Relaxed structures from a DFT study of the etch step (*N)2(*NH)SiF + FNO(g) → (*N)2SiF2 + *NH(NO) (FNO breaking the Si-N back bond (to *NH)) on β-Si3N4(0001) with 6.0 NH2 and 6.0 NH per nm²

They can include metastable forms and reference structures, such as a clean host or a free molecule. Learned potentials proposed many of the starting structures, and made any amorphous part.

A slab (F2H43N69OSi45), relaxed in r2SCAN+rVV10 with the first 60 atoms held:
160
Lattice="13.1581 0 0 -6.5791 11.3953 0 0 0 25" pbc="T T F"
H 10.907 0.976 6
H 6.859 1.361 6
H 1.971 1.461 6
H 4.328 4.775 6
H 0.28 5.159 6
H 8.55 5.26 6
H -2.251 8.573 6
H 6.859 8.958 6
H 1.971 9.058 6
H 4.546 1.866 6.36
H -0.657 2.727 6.36
H 9.268 3.005 6.359
H -2.033 5.664 6.36
H 5.922 6.525 6.36
H 2.69 6.803 6.359
H 4.546 9.463 6.36
H -0.657 10.323 6.36
H -3.89 10.602 6.359
N 8.772 0 7.197
Si 10.487 0.212 7.197
Si 7.731 1.378 7.197
Si 1.52 2.207 7.197
N -0.203 2.392 7.197
N 4.609 2.426 7.197
N 8.752 2.779 7.197
N 2.193 3.798 7.197
Si 3.908 4.011 7.197
Si 1.152 5.177 7.197
Si 8.099 6.006 7.197
N -1.97 6.225 7.197
N 6.376 6.19 7.197
N 2.173 6.577 7.197
N -4.386 7.597 7.197
Si -2.672 7.809 7.197
Si 7.731 8.975 7.197
Si 1.52 9.804 7.197
N -0.203 9.989 7.197
N 4.609 10.023 7.197
N -4.406 10.375 7.197
N 4.386 0 8.649
N 10.985 1.02 8.649
N 1.97 1.372 8.649
N 6.782 1.406 8.649
Si 5.059 1.591 8.649
Si -1.152 2.42 8.649
Si 9.251 3.586 8.649
N -2.193 3.798 8.649
N 4.406 4.818 8.649
N 0.203 5.205 8.649
N 8.549 5.171 8.649
Si -1.52 5.39 8.649
Si 5.427 6.218 8.649
Si 2.672 7.384 8.649
N 4.386 7.597 8.649
N -2.173 8.617 8.649
N 1.97 8.969 8.649
N 6.782 9.003 8.649
Si 5.059 9.188 8.649
Si -1.152 10.017 8.649
Si -3.908 11.183 8.649
Si 10.495 0.199 10.119
Si 7.73 1.368 10.093
Si 1.541 2.2 10.132
N 4.632 2.421 10.09
N 8.732 2.779 10.08
N 2.19 3.801 10.107
Si 3.909 3.995 10.093
Si 1.152 5.177 10.105
Si 8.077 6.011 10.1
N -1.963 6.237 10.079
N 6.351 6.173 10.104
N 2.165 6.585 10.087
N 8.768 7.595 10.113
Si -2.675 7.813 10.095
Si 7.74 8.985 10.096
Si 1.509 9.796 10.103
N -0.213 9.976 10.093
N 4.626 10.014 10.096
N -4.394 10.382 10.087
N 2.202 11.386 10.121
N -0.214 2.372 10.174
N 10.898 3.833 11.443
N 2.129 1.414 11.537
N 6.799 1.378 11.542
Si 5.086 1.581 11.545
Si 9.193 3.61 11.521
Si -1.534 5.398 11.521
Si 2.676 7.387 11.539
N -2.188 8.605 11.549
N 6.799 8.994 11.543
Si 5.086 9.163 11.543
Si -3.87 11.183 11.538
N 10.958 1.007 11.617
Si -1.28 2.439 11.555
N 4.37 4.793 11.557
N 0.188 5.163 11.569
N 8.511 5.189 11.562
Si 5.407 6.177 11.571
N 4.392 7.579 11.637
N 1.954 8.954 11.55
Si -1.152 9.985 11.559
N -2.158 11.381 11.647
N 4.63 2.483 12.927
N 8.775 2.73 12.927
N -2.046 6.212 12.932
N 2.197 6.476 12.895
N 4.574 10.013 12.917
N -4.398 10.312 12.901
F 0.251 1.06 12.955
Si 7.739 1.366 13.001
Si 3.816 3.977 12.987
Si 1.149 5.141 13.021
Si 8.101 6.017 13.029
N 6.395 6.175 12.981
Si -2.687 7.805 13.011
Si 7.73 8.968 13.004
Si 1.54 9.784 13.017
N -0.157 9.958 12.95
Si 10.455 0.157 13.082
Si 1.629 1.981 13.136
N 2.082 3.678 13.102
N 8.768 7.594 13.136
N 2.168 11.381 13.127
N -1.114 2.986 13.439
H 11.122 3.407 13.56
H 2.94 6.429 13.592
H 6.071 6.896 13.628
H 4.212 9.375 13.622
H -0.51 10.617 13.642
H 4.409 1.852 13.687
H 8.685 3.384 13.714
H -1.426 5.969 13.712
H -3.763 10.411 13.685
F 2.566 1.237 14.208
N 6.779 1.34 14.436
N 4.162 4.882 14.419
N -2.216 8.632 14.442
N 6.738 8.868 14.416
N 2.133 8.993 14.421
N 8.526 5.112 14.459
N 0.28 5.475 14.488
H 6.201 2.14 14.645
N -0.606 2.9 14.615
H 5.128 5.128 14.578
H 1.981 8.02 14.617
H -1.243 8.85 14.594
H 6.098 9.629 14.592
N 10.897 0.629 14.669
O 0.573 2.474 14.739
H 0.446 6.406 14.842
H 11.882 0.663 14.888
H 9.373 5.407 14.924
H 10.429 1.413 15.097
H 7.781 5.01 15.135
H 0.225 4.812 15.243
H 2.355 9.548 15.232
H 7.275 1.021 15.256
H 3.707 4.556 15.26
H -2.688 8.361 15.291
H 7.25 8.628 15.255
